Relaxed structures: TaTi3C4

In TaTi3C4, one C atom in 16 (next to 2 Ta and 4 Ti) was replaced by B or Ge. All runs used one cell of 32 atoms, in which the atoms and the lattice relaxed.

TaTi3C4 (Pm-3m), relaxed in N12 (VASP):
{"group": "Pm-3m", "cell": {"a": 4.304}, "sites": [["C", "1b", 0.5, 0.5, 0.5], ["C", "3d", 0, 0, 0.5], ["Ta", "1a", 0, 0, 0], ["Ti", "3c", 0, 0.5, 0.5]]}

TaTi3C4 (Pm-3m), relaxed in r2SCAN+SOC (our DFT code):
{"group": "Pm-3m", "cell": {"a": 4.365}, "sites": [["C", "1b", 0.5, 0.5, 0.5], ["C", "3d", 0, 0, 0.5], ["Ta", "1a", 0, 0, 0], ["Ti", "3c", 0, 0.5, 0.5]]}

TaTi3C4 (Pm-3m), relaxed in HSE06 (our DFT code):
{"group": "Pm-3m", "cell": {"a": 4.346}, "sites": [["C", "1b", 0.5, 0.5, 0.5], ["C", "3d", 0, 0, 0.5], ["Ta", "1a", 0, 0, 0], ["Ti", "3c", 0, 0.5, 0.5]]}

B substituting for C (next to 2 Ta and 4 Ti) in TaTi3C4 (Pm-3m), 1 in 16, relaxed in r2SCAN (our DFT code):
{"group": "I4/mmm", "cell": {"a": 8.747, "c": 8.757}, "sites": [["B", "2a", 0, 0, 0], ["C", "2b", 0, 0, 0.5], ["C", "4c", 0, 0.5, 0], ["C", "8h", 0.2496, 0.2496, 0.5], ["C", "16n", 0, 0.2503, 0.2503], ["Ta", "4d", 0, 0.5, 0.25], ["Ta", "4e", 0, 0, 0.2531], ["Ti", "8f", 0.25, 0.25, 0.25], ["Ti", "8i", 0, 0.2529, 0], ["Ti", "8j", 0, 0.2502, 0.5]]}

B substituting for C (next to 2 Ta and 4 Ti) in TaTi3C4 (Pm-3m), 1 in 16, relaxed in PBEsol (our DFT code):
{"group": "I4/mmm", "cell": {"a": 8.686, "c": 8.696}, "sites": [["B", "2a", 0, 0, 0], ["C", "2b", 0, 0, 0.5], ["C", "4c", 0, 0.5, 0], ["C", "8h", 0.2497, 0.2497, 0.5], ["C", "16n", 0, 0.2502, 0.2502], ["Ta", "4d", 0, 0.5, 0.25], ["Ta", "4e", 0, 0, 0.2536], ["Ti", "8f", 0.25, 0.25, 0.25], ["Ti", "8i", 0, 0.2534, 0], ["Ti", "8j", 0, 0.2503, 0.5]]}

B substituting for C (next to 2 Ta and 4 Ti) in TaTi3C4 (Pm-3m), 1 in 16, relaxed in N12 (VASP):
{"group": "I4/mmm", "cell": {"a": 8.624, "c": 8.637}, "sites": [["B", "2a", 0, 0, 0], ["C", "2b", 0, 0, 0.5], ["C", "4c", 0, 0.5, 0], ["C", "8h", 0.2498, 0.2498, 0.5], ["C", "16n", 0, 0.2501, 0.2502], ["Ta", "4d", 0, 0.5, 0.25], ["Ta", "4e", 0, 0, 0.2544], ["Ti", "8f", 0.25, 0.25, 0.25], ["Ti", "8i", 0, 0.2538, 0], ["Ti", "8j", 0, 0.2504, 0.5]]}

B substituting for C (next to 2 Ta and 4 Ti) in TaTi3C4 (Pm-3m), 1 in 16, relaxed in r2SCAN+SOC (our DFT code):
{"group": "I4/mmm", "cell": {"a": 8.746, "c": 8.755}, "sites": [["B", "2a", 0, 0, 0], ["C", "2b", 0, 0, 0.5], ["C", "4c", 0, 0.5, 0], ["C", "8h", 0.2496, 0.2496, 0.5], ["C", "16n", 0, 0.2503, 0.2503], ["Ta", "4d", 0, 0.5, 0.25], ["Ta", "4e", 0, 0, 0.253], ["Ti", "8f", 0.25, 0.25, 0.25], ["Ti", "8i", 0, 0.2529, 0], ["Ti", "8j", 0, 0.2502, 0.5]]}

B substituting for C (next to 2 Ta and 4 Ti) in TaTi3C4 (Pm-3m), 1 in 16, relaxed in HSE06 (our DFT code):
{"group": "I4/mmm", "cell": {"a": 8.708, "c": 8.717}, "sites": [["B", "2a", 0, 0, 0], ["C", "2b", 0, 0, 0.5], ["C", "4c", 0, 0.5, 0], ["C", "8h", 0.2495, 0.2495, 0.5], ["C", "16n", 0, 0.2503, 0.2503], ["Ta", "4d", 0, 0.5, 0.25], ["Ta", "4e", 0, 0, 0.253], ["Ti", "8f", 0.25, 0.25, 0.25], ["Ti", "8i", 0, 0.253, 0], ["Ti", "8j", 0, 0.2502, 0.5]]}

Ge substituting for C (next to 2 Ta and 4 Ti) in TaTi3C4 (Pm-3m), 1 in 16, relaxed in r2SCAN (our DFT code):
{"group": "I4/mmm", "cell": {"a": 8.814, "c": 8.907}, "sites": [["C", "2b", 0, 0, 0.5], ["C", "4c", 0, 0.5, 0], ["C", "8h", 0.2498, 0.2498, 0.5], ["C", "16n", 0, 0.2505, 0.2512], ["Ge", "2a", 0, 0, 0], ["Ta", "4d", 0, 0.5, 0.25], ["Ta", "4e", 0, 0, 0.2693], ["Ti", "8f", 0.25, 0.25, 0.25], ["Ti", "8i", 0, 0.267, 0], ["Ti", "8j", 0, 0.2515, 0.5]]}

Ge substituting for C (next to 2 Ta and 4 Ti) in TaTi3C4 (Pm-3m), 1 in 16, relaxed in PBEsol (our DFT code):
{"group": "I4/mmm", "cell": {"a": 8.754, "c": 8.841}, "sites": [["C", "2b", 0, 0, 0.5], ["C", "4c", 0, 0.5, 0], ["C", "8h", 0.2499, 0.2499, 0], ["C", "16n", 0, 0.2503, 0.2508], ["Ge", "2a", 0, 0, 0], ["Ta", "4d", 0, 0.5, 0.25], ["Ta", "4e", 0, 0, 0.2695], ["Ti", "8f", 0.25, 0.25, 0.25], ["Ti", "8i", 0, 0.2675, 0], ["Ti", "8j", 0, 0.2513, 0.5]]}

Ge substituting for C (next to 2 Ta and 4 Ti) in TaTi3C4 (Pm-3m), 1 in 16, relaxed in N12 (VASP):
{"group": "I4/mmm", "cell": {"a": 8.69, "c": 8.777}, "sites": [["C", "2b", 0, 0, 0.5], ["C", "4c", 0, 0.5, 0], ["C", "8h", 0.2497, 0.2497, 0], ["C", "16n", 0, 0.2501, 0.2506], ["Ge", "2a", 0, 0, 0], ["Ta", "4d", 0, 0.5, 0.25], ["Ta", "4e", 0, 0, 0.2699], ["Ti", "8f", 0.25, 0.25, 0.25], ["Ti", "8i", 0, 0.2677, 0], ["Ti", "8j", 0, 0.2514, 0.5]]}

Ge substituting for C (next to 2 Ta and 4 Ti) in TaTi3C4 (Pm-3m), 1 in 16, relaxed in r2SCAN+SOC (our DFT code):
{"group": "I4/mmm", "cell": {"a": 8.813, "c": 8.905}, "sites": [["C", "2b", 0, 0, 0.5], ["C", "4c", 0, 0.5, 0], ["C", "8h", 0.2498, 0.2498, 0.5], ["C", "16n", 0, 0.2505, 0.2512], ["Ge", "2a", 0, 0, 0], ["Ta", "4d", 0, 0.5, 0.25], ["Ta", "4e", 0, 0, 0.2693], ["Ti", "8f", 0.25, 0.25, 0.25], ["Ti", "8i", 0, 0.267, 0], ["Ti", "8j", 0, 0.2515, 0.5]]}

Ge substituting for C (next to 2 Ta and 4 Ti) in TaTi3C4 (Pm-3m), 1 in 16, relaxed in HSE06 (our DFT code):
{"group": "I4/mmm", "cell": {"a": 8.772, "c": 8.871}, "sites": [["C", "2b", 0, 0, 0.5], ["C", "4c", 0, 0.5, 0], ["C", "8h", 0.2498, 0.2498, 0.5], ["C", "16n", 0, 0.2505, 0.2512], ["Ge", "2a", 0, 0, 0], ["Ta", "4d", 0, 0.5, 0.25], ["Ta", "4e", 0, 0, 0.2692], ["Ti", "8f", 0.25, 0.25, 0.25], ["Ti", "8i", 0, 0.267, 0], ["Ti", "8j", 0, 0.2514, 0.5]]}
